Relaxed structures from a DFT study of these cases:
- a Se vacancy with added F near the interface of amorphous HfO2 on monolayer WSe2
- a Se vacancy near the interface of amorphous HfO2 on monolayer WSe2

They can include metastable forms and reference structures, such as a clean host or a free molecule. Learned potentials proposed many of the starting structures, and made any amorphous part.

A periodic cell (FH8Hf50O104Se31W16, charge -4, net moment 1 μB), relaxed in r2SCAN+rVV10:
210
Lattice="13.1978 0 0 0 11.4296 0 0 0 20.1295" pbc="T T T"
Se 5.36 0.654 1.322
Se 8.744 0.672 1.421
Se 10.329 3.521 1.536
Se 8.64 6.379 1.481
Se 7.026 9.234 1.463
Se 11.982 0.676 1.588
Se 0.417 3.513 1.609
Se 6.858 3.475 1.596
Se 2.018 6.394 1.608
Se 5.272 6.389 1.563
Se 11.964 6.362 1.588
Se 0.383 9.236 1.615
Se 10.329 9.236 1.558
Se 2.04 0.629 1.684
Se 3.701 3.481 1.678
Se 3.605 9.4 1.696
W 7.017 11.217 2.978
W 8.655 2.524 3.133
W 10.266 5.43 3.199
W 7.002 5.474 3.175
W 5.345 8.349 3.161
W 8.643 8.282 3.164
W 10.289 11.158 3.204
W 5.231 2.237 3.276
W 2.017 2.555 3.317
W 11.933 2.576 3.255
W 0.389 5.418 3.279
W 3.652 5.472 3.262
W 1.995 8.272 3.296
W 11.932 8.268 3.253
W 0.333 11.111 3.306
W 3.884 11.396 3.297
Se 8.527 0.669 4.81
Se 6.949 3.446 4.773
Se 5.359 6.449 4.818
Se 6.966 9.388 4.761
Se 11.878 0.68 4.938
Se 3.696 3.533 4.929
Se 10.218 3.518 4.853
Se 8.617 6.398 4.861
Se 11.89 6.357 4.915
Se 10.246 9.243 4.874
Se 3.748 9.356 4.878
Se 2.045 0.63 4.967
Se 0.355 3.523 4.957
Se 2.017 6.38 4.96
Se 0.351 9.213 4.959
F 4.944 0.972 5.061
H 3.055 5.876 6.954
H 5.942 6.629 7.016
H 8.505 7.19 7.245
O 5.497 3.485 7.308
H 0.422 0.367 7.471
O 3.59 6.119 7.729
O 0.166 10.891 7.713
O 0.978 2.087 7.768
O 10.97 2.568 7.801
O 6.21 6.324 7.902
O 8.428 7.812 7.986
Hf 5.992 1.784 8.129
O 2.851 9.401 8.198
O 4.066 0.977 8.287
O 8 1.383 8.477
O 13.105 5.041 8.533
O 1.064 7.693 8.535
Hf 12.709 3.151 8.591
Hf 5.05 4.736 8.753
O 11.97 8.699 8.919
O 10.717 6.45 9.023
O 6.062 11.162 8.97
Hf 2.434 1.904 9.072
O 3.222 3.798 9.141
Hf 3.01 7.533 9.102
Hf 0.696 9.681 9.094
Hf 9.931 2.063 9.325
Hf 10.042 8.309 9.302
Hf 4.109 10.499 9.283
O 5.039 8.539 9.354
Hf 6.877 7.511 9.477
O 8.799 3.778 9.612
Hf 12.762 6.718 9.558
O 9.889 11.242 9.681
O 5.851 2.912 9.753
O 2.13 11.407 9.794
O 8.144 9.239 9.886
Hf 7.827 11.266 9.909
O 11.844 1.346 10.132
O 0.884 2.945 10.209
O 6.505 5.545 10.208
O 4.06 6.048 10.221
O 11.316 3.635 10.33
Hf 9.946 5.204 10.58
O 1.631 6.257 10.594
O 2.272 9.045 10.623
O 8.82 7.063 10.696
O 13.089 10.585 10.915
Hf 2.385 4.392 10.967
O 8.402 1.459 11.129
O 3.199 2.104 11.117
Hf 7.365 3.372 11.134
O 13.139 8.039 11.206
O 10.524 9.007 11.225
Hf 11.206 11.15 11.255
O 11.621 6.069 11.381
O 4.283 10.768 11.359
O 6.419 7.873 11.601
O 7.056 10.513 11.708
Hf 12.674 2.664 11.752
Hf 1.735 10.975 11.835
Hf 5.23 6.112 11.895
O 8.946 4.47 12.149
Hf 1.74 7.743 12.138
Hf 8.467 8.763 12.079
Hf 4.385 1.293 12.44
O 6.282 1.899 12.357
O 0.904 4.225 12.367
O 3.747 4.705 12.378
O 6.277 4.517 12.548
O 3.839 7.824 12.459
O 0.765 1.226 12.632
O 11.244 1.296 12.573
Hf 5.302 9.39 12.62
Hf 11.717 7.639 12.662
O 9.365 10.639 12.902
Hf 7.639 0.517 13.161
O 1.387 9.477 13.165
O 11.801 3.713 13.293
O 2.954 0.148 13.374
O 9.76 8.034 13.506
O 0.456 7.065 13.59
O 5.587 11.283 13.649
O 7.188 8.954 13.736
O 11.964 9.45 13.754
O 8.65 2.175 13.855
Hf 7.829 4.125 13.89
O 3.656 2.476 13.985
Hf 0.044 5.027 14.106
O 7.957 6.204 14.103
O 5.218 6.32 14.085
Hf 10.606 2.375 14.214
O 11.443 6.176 14.15
Hf 4.278 4.355 14.397
Hf 1.845 1.5 14.465
O 2.666 5.597 14.573
O 4.83 8.99 14.629
O 0.642 3.075 14.808
Hf 10.258 9.944 14.78
O 10.647 0.519 15.05
O 6.193 3.779 15.054
O 9.636 4.216 15.149
Hf 6.651 7.523 15.091
Hf 0.361 9.3 15.137
O 7.662 0.018 15.151
Hf 9.724 6.422 15.153
Hf 3.526 7.278 15.257
O 1.152 11.229 15.441
Hf 5.598 10.731 15.604
O 2.198 8.664 15.772
O 10.164 8.262 15.975
O 11.479 2.575 16.101
O 13.144 5.115 16.113
O 11.947 10.092 16.228
O 5.202 7.115 16.434
O 2.245 2.066 16.467
O 4.18 3.995 16.52
O 7.935 6.828 16.464
O 13.142 7.799 16.626
O 6.662 9.367 16.628
O 6.02 1.116 16.724
O 3.962 11.08 16.799
O 8.076 2.846 16.884
Hf 0.21 3.179 16.89
O 9.55 10.637 16.896
Hf 11.401 0.541 17.028
Hf 8.207 0.763 17.035
Hf 6.143 3.367 17.055
O 10.16 5.806 17.115
O 2.955 6.532 17.054
Hf 10.06 3.703 17.238
Hf 1.915 0.105 17.398
O 0.046 1.148 17.595
Hf 12.387 6.127 17.815
Hf 1.704 7.945 17.823
Hf 10.607 8.968 17.841
O 9.931 1.622 17.897
O 6.43 5.106 18.024
Hf 3.164 3.111 18.081
O 11.878 4.096 18.123
Hf 4.71 6.415 18.236
Hf 8.123 6.381 18.347
O 1.383 9.889 18.252
O 1.368 3.755 18.357
Hf 5.012 0.508 18.508
O 7.278 0.001 18.62
O 5.158 2.595 18.647
O 8.796 8.378 18.607
Hf 6.953 9.383 18.637
O 3.05 1.121 18.78
O 11.362 7.506 18.808
O 11.402 10.664 18.762
O 8.967 4.524 18.916
O 0.778 6.568 18.854
O 6.418 7.431 18.915
O 3.572 7.98 18.98
O 5.132 10.033 19.087
O 3.59 4.93 19.151
H 4.032 8.821 19.241
H 12.182 10.636 19.331
H 2.693 5.261 19.357
H 8.488 3.963 19.546

A periodic cell (FH8Hf50O104Se31W16, charge -3), relaxed in r2SCAN+rVV10:
210
Lattice="13.1978 0 0 0 11.4296 0 0 0 20.1295" pbc="T T T"
Se 5.23 0.734 1.318
Se 6.956 3.547 1.407
Se 3.524 3.484 1.525
Se 10.269 3.462 1.542
Se 5.199 6.387 1.525
Se 8.582 6.392 1.488
Se 11.876 0.623 1.622
Se 0.307 3.461 1.601
Se 11.887 6.342 1.584
Se 1.933 6.359 1.6
Se 0.3 9.209 1.632
Se 10.254 9.237 1.606
Se 6.95 9.297 1.587
Se 2.001 0.547 1.708
Se 8.482 0.556 1.652
Se 3.538 9.301 1.66
W 5.303 2.558 2.994
W 8.542 2.587 3.143
W 6.912 5.415 3.123
W 3.591 5.373 3.203
W 10.204 5.384 3.193
W 8.609 8.237 3.211
W 5.255 8.293 3.196
W 1.964 2.523 3.263
W 11.857 2.519 3.277
W 0.306 5.372 3.264
W 1.916 8.23 3.289
W 11.86 8.235 3.277
W 0.267 11.083 3.334
W 10.234 11.113 3.29
W 3.906 11.202 3.28
W 6.551 11.197 3.252
Se 8.393 0.656 4.841
Se 3.711 3.393 4.82
Se 6.878 3.458 4.754
Se 8.531 6.32 4.843
Se 5.273 6.36 4.796
Se 2.085 0.592 4.916
Se 0.313 3.475 4.938
Se 10.152 3.49 4.867
Se 1.971 6.303 4.92
Se 11.826 6.308 4.918
Se 3.634 9.218 4.918
Se 6.921 9.218 4.874
Se 10.193 9.195 4.933
F 5.293 0.147 5.027
Se 11.833 0.651 4.999
Se 0.295 9.167 4.974
H 3.044 5.901 6.941
H 5.943 6.653 6.997
O 5.486 3.446 7.274
H 8.515 7.127 7.256
H 0.44 0.337 7.45
O 3.581 6.106 7.727
O 0.183 10.871 7.728
O 1.015 2.076 7.762
O 11.001 2.558 7.804
O 6.202 6.329 7.879
O 8.457 7.742 8.007
Hf 6.029 1.736 8.057
O 2.866 9.389 8.212
O 4.099 0.968 8.277
O 8.025 1.379 8.476
O 13.147 5.024 8.543
O 1.088 7.672 8.548
Hf 12.747 3.135 8.584
Hf 5.05 4.727 8.702
O 11.988 8.653 8.921
O 6.092 11.15 8.95
Hf 2.463 1.891 9.067
O 3.244 3.792 9.142
O 10.739 6.392 9.056
Hf 3.034 7.522 9.112
Hf 0.716 9.66 9.1
Hf 9.974 2.047 9.326
Hf 10.068 8.257 9.31
Hf 4.134 10.49 9.28
O 5.066 8.536 9.352
Hf 6.886 7.492 9.467
O 8.814 3.766 9.617
Hf 12.795 6.691 9.569
O 5.883 2.897 9.692
O 9.917 11.249 9.692
O 2.162 11.403 9.8
O 8.174 9.212 9.877
Hf 7.853 11.244 9.892
O 11.878 1.342 10.14
O 0.915 2.932 10.211
O 6.531 5.505 10.174
O 4.11 6.044 10.222
O 11.331 3.627 10.333
Hf 9.974 5.186 10.624
O 1.676 6.244 10.607
O 2.297 9.039 10.633
O 8.855 7.034 10.742
O 13.109 10.571 10.915
Hf 7.347 3.32 11.024
Hf 2.425 4.371 10.978
O 8.402 1.456 11.107
O 3.238 2.107 11.118
O 13.165 8.021 11.204
O 10.547 9.004 11.225
Hf 11.23 11.144 11.264
O 11.631 6.055 11.42
O 4.322 10.765 11.357
O 6.445 7.849 11.594
O 7.087 10.508 11.698
Hf 12.702 2.661 11.756
Hf 1.752 10.971 11.837
Hf 5.28 6.075 11.896
O 8.911 4.331 12.144
Hf 1.771 7.737 12.144
Hf 8.497 8.765 12.077
O 6.316 1.925 12.334
Hf 4.414 1.289 12.444
O 0.936 4.219 12.367
O 3.821 4.667 12.377
O 6.402 4.465 12.502
O 3.873 7.807 12.469
O 0.778 1.221 12.634
O 11.244 1.31 12.572
Hf 5.332 9.379 12.614
Hf 11.748 7.655 12.67
O 9.385 10.655 12.898
Hf 7.662 0.52 13.159
O 1.411 9.476 13.165
O 11.818 3.72 13.293
O 2.975 0.158 13.368
O 9.787 8.057 13.522
O 0.473 7.068 13.585
O 5.62 11.289 13.641
O 7.213 8.946 13.726
O 8.614 2.24 13.819
O 11.985 9.475 13.751
O 3.692 2.474 13.995
Hf 7.871 4.213 13.952
Hf 0.067 5.036 14.105
O 8.003 6.218 14.132
O 5.271 6.3 14.072
Hf 10.595 2.397 14.193
O 11.467 6.192 14.162
Hf 4.271 4.36 14.432
Hf 1.868 1.511 14.468
O 2.683 5.617 14.543
O 4.867 8.999 14.628
O 0.668 3.088 14.8
Hf 10.28 9.974 14.789
O 10.617 0.559 15.048
O 7.678 0.044 15.148
O 6.229 3.85 15.056
O 9.628 4.26 15.14
Hf 6.671 7.556 15.12
Hf 0.379 9.327 15.139
Hf 9.78 6.483 15.182
Hf 3.547 7.303 15.235
O 1.177 11.25 15.44
Hf 5.612 10.757 15.613
O 2.224 8.685 15.749
O 10.176 8.311 16.001
O 11.483 2.612 16.076
O 13.174 5.133 16.108
O 11.959 10.137 16.219
O 5.216 7.126 16.423
O 2.26 2.091 16.47
O 4.196 3.996 16.521
O 7.961 6.849 16.484
O 13.161 7.821 16.601
O 6.033 1.148 16.723
O 6.668 9.395 16.65
O 3.977 11.104 16.801
O 8.088 2.88 16.871
Hf 0.226 3.198 16.883
O 9.558 10.673 16.897
Hf 11.405 0.577 17.026
Hf 8.217 0.794 17.04
O 2.971 6.552 17.024
Hf 6.155 3.392 17.071
O 10.23 5.832 17.096
Hf 10.086 3.735 17.247
Hf 1.923 0.131 17.404
O 0.052 1.174 17.583
Hf 12.408 6.151 17.805
Hf 1.721 7.968 17.8
O 9.939 1.664 17.896
Hf 10.605 9.011 17.878
O 6.433 5.135 18.034
Hf 3.167 3.128 18.1
O 11.899 4.112 18.119
Hf 4.71 6.45 18.235
O 1.389 9.906 18.227
O 1.371 3.769 18.361
Hf 8.11 6.42 18.38
Hf 5.021 0.535 18.52
O 7.279 0.035 18.624
O 8.799 8.411 18.637
O 5.173 2.623 18.659
Hf 6.956 9.424 18.679
O 3.057 1.143 18.784
O 0.806 6.588 18.834
O 11.394 7.543 18.798
O 11.388 10.716 18.763
O 8.992 4.575 18.902
O 6.416 7.469 18.922
O 3.584 8.028 18.935
O 3.576 4.978 19.116
O 5.132 10.063 19.107
H 4.043 8.868 19.207
H 2.674 5.304 19.308
H 12.09 10.751 19.425
H 8.537 4.012 19.549

A periodic cell (FH8Hf50O104Se31W16, charge -3), relaxed in r2SCAN+rVV10:
210
Lattice="13.1978 0 0 0 11.4296 0 0 0 20.1295" pbc="T T T"
Se 5.327 0.628 1.325
Se 8.742 0.64 1.395
Se 1.982 0.638 1.549
Se 0.374 3.523 1.549
Se 3.654 3.464 1.546
Se 6.928 3.454 1.481
Se 10.333 3.507 1.499
Se 5.276 6.352 1.523
Se 8.639 6.367 1.474
Se 7.031 9.236 1.455
Se 10.34 9.216 1.533
Se 11.98 0.653 1.569
Se 2.033 6.373 1.597
Se 11.967 6.361 1.56
Se 0.4 9.222 1.585
Se 3.632 9.311 1.589
W 7.016 11.225 2.974
W 5.198 2.338 3.136
W 8.665 2.498 3.094
W 6.979 5.394 3.119
W 5.35 8.323 3.126
W 8.648 8.276 3.142
W 3.732 11.34 3.149
W 1.998 2.539 3.218
W 11.93 2.565 3.219
W 0.381 5.403 3.243
W 3.674 5.367 3.212
W 10.279 5.409 3.171
W 2.045 8.289 3.249
W 11.947 8.26 3.23
W 10.29 11.131 3.176
W 0.397 11.122 3.263
Se 6.929 3.385 4.707
Se 6.969 9.376 4.732
Se 8.555 0.648 4.782
Se 10.22 3.498 4.825
Se 5.359 6.392 4.775
Se 8.595 6.358 4.806
Se 3.773 9.374 4.816
Se 2.109 0.673 4.919
Se 11.906 0.658 4.891
Se 3.699 3.387 4.875
Se 0.365 3.503 4.905
Se 11.901 6.347 4.89
Se 2.051 6.354 4.892
Se 0.394 9.212 4.922
Se 10.258 9.225 4.854
F 6.003 0.73 6.283
H 2.996 5.876 6.974
H 5.908 6.626 7.019
O 5.47 3.458 7.293
H 8.497 7.124 7.287
H 0.395 0.348 7.498
O 3.558 6.116 7.728
O 0.148 10.865 7.724
O 0.959 2.076 7.781
O 10.966 2.55 7.82
O 6.182 6.318 7.9
Hf 5.987 1.655 7.963
O 8.425 7.766 8.01
O 2.829 9.388 8.212
O 4.026 0.959 8.331
O 8.005 1.368 8.517
O 13.096 5.032 8.531
Hf 12.7 3.143 8.616
O 1.052 7.676 8.558
Hf 5.04 4.691 8.733
O 11.953 8.655 8.933
Hf 2.417 1.901 9.091
O 3.19 3.799 9.146
O 10.696 6.401 9.062
Hf 3.005 7.517 9.114
Hf 0.68 9.662 9.114
O 6.027 11.165 9.067
Hf 9.928 2.041 9.342
Hf 10.031 8.267 9.333
Hf 4.074 10.5 9.307
O 5.019 8.525 9.361
Hf 6.845 7.508 9.477
O 8.783 3.765 9.632
Hf 12.756 6.693 9.577
O 5.825 2.977 9.747
O 9.894 11.243 9.72
O 2.1 11.402 9.818
O 8.141 9.22 9.893
Hf 7.816 11.256 9.916
O 11.838 1.353 10.176
O 0.871 2.952 10.234
O 6.509 5.562 10.206
O 4.054 6.03 10.248
O 11.303 3.642 10.353
Hf 9.93 5.189 10.633
O 1.624 6.246 10.617
O 2.268 9.042 10.64
O 8.829 7.048 10.762
O 13.072 10.573 10.935
Hf 7.289 3.306 11.02
Hf 2.401 4.385 10.986
O 8.377 1.451 11.146
O 3.183 2.106 11.14
O 13.131 8.029 11.216
O 10.519 9.004 11.246
Hf 11.195 11.147 11.293
O 11.595 6.066 11.427
O 4.266 10.763 11.387
O 6.406 7.868 11.61
O 7.06 10.506 11.729
Hf 12.667 2.675 11.779
Hf 5.251 6.081 11.897
Hf 1.716 10.984 11.851
Hf 1.737 7.742 12.146
Hf 8.464 8.771 12.089
O 8.89 4.342 12.159
Hf 4.383 1.293 12.447
O 6.286 1.925 12.361
O 0.909 4.235 12.387
O 3.795 4.663 12.392
O 6.367 4.467 12.514
O 3.833 7.807 12.489
O 11.224 1.311 12.615
Hf 5.295 9.384 12.621
O 0.747 1.231 12.655
Hf 11.714 7.661 12.675
O 9.369 10.661 12.907
Hf 7.64 0.527 13.165
O 1.383 9.483 13.176
O 11.797 3.727 13.326
O 2.948 0.165 13.383
O 9.758 8.063 13.541
O 0.449 7.092 13.614
O 7.184 8.951 13.743
O 11.951 9.491 13.748
O 5.596 11.296 13.653
O 8.586 2.245 13.844
Hf 7.85 4.218 13.94
O 3.671 2.474 14.008
Hf 0.051 5.045 14.121
O 7.986 6.222 14.127
O 5.245 6.302 14.077
Hf 10.565 2.402 14.216
O 11.447 6.198 14.174
Hf 4.258 4.359 14.428
Hf 1.847 1.515 14.473
O 2.66 5.609 14.557
O 4.832 9 14.634
O 0.658 3.102 14.824
Hf 10.253 9.976 14.795
O 10.529 0.571 15.102
O 6.214 3.85 15.063
Hf 6.648 7.548 15.112
Hf 0.356 9.324 15.128
O 7.677 0.014 15.156
O 9.608 4.265 15.161
Hf 9.756 6.478 15.187
Hf 3.52 7.299 15.234
O 1.16 11.244 15.447
Hf 5.605 10.745 15.602
O 2.19 8.678 15.767
O 10.17 8.305 16.004
O 11.472 2.607 16.096
O 13.152 5.141 16.131
O 11.938 10.151 16.2
O 5.191 7.123 16.42
O 2.25 2.081 16.479
O 4.185 3.997 16.53
O 7.939 6.842 16.474
O 13.118 7.843 16.643
O 6.668 9.367 16.62
O 6.025 1.14 16.709
O 3.97 11.092 16.802
O 8.083 2.869 16.882
Hf 0.212 3.199 16.895
Hf 11.391 0.571 17.049
Hf 8.218 0.787 17.03
O 2.948 6.547 17.031
O 9.549 10.653 16.97
Hf 6.148 3.381 17.066
O 10.185 5.833 17.129
Hf 10.07 3.728 17.263
Hf 1.915 0.121 17.399
O 0.046 1.169 17.593
Hf 12.395 6.146 17.833
Hf 1.708 7.97 17.808
O 9.933 1.658 17.926
Hf 10.627 8.989 17.869
O 6.427 5.122 18.032
Hf 3.163 3.118 18.095
O 11.883 4.112 18.14
Hf 4.703 6.434 18.222
O 1.377 9.911 18.261
O 1.367 3.757 18.373
Hf 8.118 6.401 18.36
Hf 5.019 0.519 18.494
O 7.267 0.028 18.609
O 8.809 8.387 18.628
Hf 6.974 9.403 18.627
O 5.167 2.605 18.656
O 3.059 1.129 18.783
O 11.376 7.522 18.839
O 11.466 10.676 18.767
O 8.964 4.546 18.921
O 0.803 6.584 18.852
O 6.416 7.457 18.905
O 3.587 8.021 18.929
O 3.562 4.968 19.126
O 5.149 10.046 19.085
H 4.063 8.861 19.174
H 12.302 10.617 19.248
H 2.651 5.296 19.274
H 8.474 3.983 19.542

A periodic cell (FH8Hf50O104Se31W16, charge -3), relaxed in r2SCAN+rVV10:
210
Lattice="13.1978 0 0 0 11.4296 0 0 0 20.1295" pbc="T T T"
Se 5.359 0.631 1.31
Se 8.757 0.636 1.391
Se 7.066 9.226 1.431
Se 2.007 0.638 1.536
Se 0.391 3.523 1.537
Se 3.669 3.467 1.524
Se 6.951 3.456 1.467
Se 10.349 3.503 1.492
Se 5.3 6.354 1.504
Se 8.666 6.364 1.466
Se 10.365 9.216 1.522
Se 11.998 0.652 1.553
Se 2.055 6.377 1.585
Se 11.991 6.357 1.558
Se 0.425 9.222 1.576
Se 3.663 9.321 1.578
W 7.028 11.194 2.962
W 5.213 2.351 3.114
W 8.678 2.499 3.087
W 7 5.394 3.105
W 5.386 8.324 3.107
W 8.672 8.276 3.133
W 3.764 11.355 3.14
W 2.018 2.542 3.202
W 11.95 2.562 3.208
W 0.405 5.402 3.234
W 3.696 5.368 3.194
W 10.302 5.405 3.165
W 2.073 8.292 3.235
W 11.971 8.259 3.221
W 0.418 11.125 3.248
W 10.313 11.129 3.167
Se 6.942 3.388 4.697
Se 6.993 9.364 4.73
Se 8.568 0.64 4.765
Se 10.239 3.493 4.817
Se 5.379 6.395 4.758
Se 8.616 6.356 4.796
Se 10.282 9.224 4.845
Se 3.806 9.379 4.799
Se 2.131 0.676 4.906
Se 11.928 0.656 4.88
Se 3.716 3.392 4.858
Se 0.387 3.502 4.893
Se 11.925 6.346 4.882
Se 2.078 6.357 4.876
Se 0.423 9.214 4.909
F 5.994 0.73 6.27
H 2.986 5.896 6.955
H 5.896 6.604 7.005
O 5.444 3.453 7.287
H 8.472 7.124 7.267
H 0.364 0.359 7.495
O 3.532 6.117 7.727
O 0.118 10.877 7.729
O 0.934 2.092 7.785
O 10.966 2.526 7.838
O 6.161 6.302 7.891
Hf 5.968 1.649 7.953
O 8.395 7.764 7.991
O 2.8 9.393 8.21
O 4.003 0.961 8.325
O 7.989 1.357 8.511
O 13.08 5.052 8.521
Hf 12.684 3.169 8.625
O 1.027 7.684 8.56
Hf 5.012 4.684 8.729
O 11.928 8.661 8.927
O 10.67 6.409 9.043
Hf 2.395 1.905 9.088
Hf 2.982 7.52 9.109
Hf 0.654 9.67 9.114
O 6.005 11.161 9.055
O 3.159 3.802 9.152
Hf 10.001 8.276 9.312
O 4.992 8.524 9.345
Hf 4.054 10.5 9.3
Hf 9.909 2.023 9.351
Hf 6.818 7.498 9.463
O 8.765 3.751 9.619
Hf 12.725 6.707 9.572
O 5.802 2.969 9.736
O 9.874 11.217 9.732
O 2.075 11.406 9.814
O 8.105 9.212 9.875
Hf 7.796 11.247 9.906
O 0.836 2.943 10.246
O 6.483 5.546 10.202
O 4.033 6.036 10.239
O 11.767 1.347 10.259
O 11.291 3.652 10.351
Hf 9.904 5.19 10.607
O 1.602 6.255 10.621
O 2.239 9.053 10.642
O 8.788 7.042 10.733
O 13.045 10.581 10.941
Hf 7.266 3.301 11.008
Hf 2.364 4.388 10.991
O 8.37 1.445 11.138
O 3.157 2.101 11.139
O 13.103 8.036 11.214
O 10.482 8.986 11.231
Hf 11.156 11.12 11.341
O 11.557 6.077 11.412
O 4.254 10.761 11.379
O 6.372 7.861 11.592
O 7.044 10.498 11.72
Hf 12.63 2.666 11.803
Hf 1.689 11.002 11.84
Hf 5.223 6.075 11.889
O 8.858 4.355 12.133
Hf 1.708 7.75 12.141
Hf 8.43 8.749 12.072
O 6.267 1.906 12.328
Hf 4.368 1.283 12.432
O 0.873 4.25 12.39
O 3.756 4.674 12.393
O 6.325 4.447 12.512
O 3.802 7.81 12.479
Hf 5.265 9.373 12.621
O 0.739 1.247 12.665
O 11.234 1.265 12.716
Hf 11.679 7.664 12.667
O 9.357 10.665 12.888
Hf 7.623 0.522 13.145
O 1.345 9.503 13.175
O 11.775 3.721 13.349
O 2.931 0.163 13.375
O 9.722 8.047 13.512
O 0.426 7.109 13.623
O 7.14 8.932 13.723
O 11.891 9.527 13.693
O 5.586 11.294 13.653
O 8.544 2.251 13.815
Hf 7.833 4.227 13.919
O 3.671 2.472 13.995
Hf 0.03 5.054 14.133
O 7.965 6.226 14.1
O 5.22 6.304 14.069
Hf 10.521 2.408 14.245
O 11.43 6.197 14.161
Hf 4.263 4.356 14.425
Hf 1.853 1.528 14.47
O 2.654 5.594 14.584
O 4.786 8.995 14.641
O 0.673 3.128 14.834
Hf 10.201 10.026 14.796
O 6.219 3.863 15.063
O 9.59 4.26 15.141
Hf 6.633 7.537 15.111
Hf 0.318 9.379 15.077
O 7.706 11.354 15.126
Hf 9.737 6.482 15.165
O 10.276 0.639 15.251
Hf 3.49 7.283 15.255
O 1.182 11.239 15.442
Hf 5.617 10.721 15.593
O 2.066 8.6 15.771
O 10.15 8.331 15.946
O 11.486 2.602 16.095
O 11.911 10.268 16.07
O 13.141 5.18 16.154
O 5.178 7.097 16.416
O 2.262 2.078 16.475
O 4.2 3.975 16.519
O 7.941 6.809 16.45
O 6.691 9.327 16.587
O 6.056 1.12 16.662
O 12.906 7.986 16.797
O 3.982 11.071 16.798
O 8.111 2.851 16.858
Hf 0.227 3.208 16.896
Hf 8.279 0.771 16.961
Hf 11.39 0.576 17.116
Hf 6.177 3.392 17.065
O 10.206 5.824 17.095
O 2.937 6.57 17.065
O 9.592 10.602 17.108
Hf 10.074 3.721 17.261
Hf 1.946 0.134 17.399
O 0.066 1.183 17.591
Hf 1.678 7.993 17.827
Hf 10.791 8.91 17.796
Hf 12.371 6.109 17.904
O 9.949 1.672 17.974
O 6.432 5.128 18.033
Hf 3.194 3.118 18.091
O 11.886 4.085 18.162
Hf 4.725 6.471 18.244
Hf 8.157 6.416 18.349
O 1.378 9.939 18.287
O 1.396 3.776 18.357
Hf 5.07 0.504 18.47
O 7.304 0.043 18.554
O 5.202 2.595 18.638
O 8.874 8.357 18.566
Hf 7.079 9.417 18.582
O 11.661 10.577 18.716
O 3.097 1.128 18.772
O 8.98 4.546 18.908
O 0.802 6.598 18.867
O 11.29 7.418 18.915
O 6.458 7.481 18.883
O 3.584 8.073 18.907
O 3.6 4.973 19.115
H 4.081 8.904 19.147
O 5.229 10.04 19.055
H 12.564 10.489 19.061
H 2.687 5.295 19.26
H 8.492 3.988 19.535
